Relaxed structures: R-3m Bi2GeTe4(0001) on R-3m Bi2Te3(0001)

1 cell of Bi2GeTe4(0001) on 1 of Bi2Te3(0001), with [11-20] along [1-210]; the film is strained by +1.4% and +1.4% in the plane and −0.9% along its normal. The learned potential PET-MAD placed the film on the substrate, for up to three pairs of terminations. DFT then relaxed up to 6 Å on each side of the interface, with the rest of the substrate held and the rest of the film rigid, and the same atoms of each slab alone.

The interface (10 Bi, 2 Ge and 17 Te atoms), relaxed in r2SCAN+rVV10:
29
Lattice="4.3932 0 0 -2.1966 3.8046 0 0 0 71.68" pbc="T T F"
Te 0.007 0.005 7.635
Bi 2.203 1.273 9.342
Te 0.003 2.54 11.407
Bi 0 0 13.443
Te 2.197 1.268 15.162
Te 0 2.536 18.174
Bi 0 0 19.893
Te 2.197 1.268 21.932
Bi 0 2.536 23.97
Te 0 0 25.689
Te 2.197 1.268 28.702
Bi 0 2.536 30.421
Te 2.189 3.803 32.476
Bi 2.184 1.259 34.515
Te -0.008 2.53 36.226
Te 2.179 3.794 39.232
Bi 2.174 1.255 40.945
Te -0.026 2.524 43.016
Ge 2.164 3.788 44.649
Te 2.164 1.251 46.29
Bi -0.032 2.52 48.357
Te 2.164 3.787 50.073
Te 2.163 1.251 53.194
Bi -0.033 2.519 54.91
Te 2.163 3.787 56.978
Ge 2.164 1.252 58.62
Te -0.031 2.521 60.248
Bi 2.17 3.789 62.332
Te 2.167 1.252 64.045

The strained slab of R-3m Bi2GeTe4(0001) alone (4 Bi, 2 Ge and 8 Te atoms), relaxed in r2SCAN+rVV10:
14
Lattice="4.3932 0 0 -2.1966 3.8046 0 0 0 38.4" pbc="T T F"
Te 2.18 3.779 6.794
Bi 2.164 1.254 8.505
Te -0.018 2.512 10.572
Ge 2.164 3.788 12.21
Te 2.164 1.251 13.852
Bi -0.032 2.52 15.919
Te 2.164 3.787 17.634
Te 2.163 1.251 20.755
Bi -0.033 2.519 22.472
Te 2.163 3.787 24.54
Ge 2.164 1.252 26.182
Te -0.031 2.521 27.809
Bi 2.17 3.789 29.894
Te 2.167 1.252 31.606
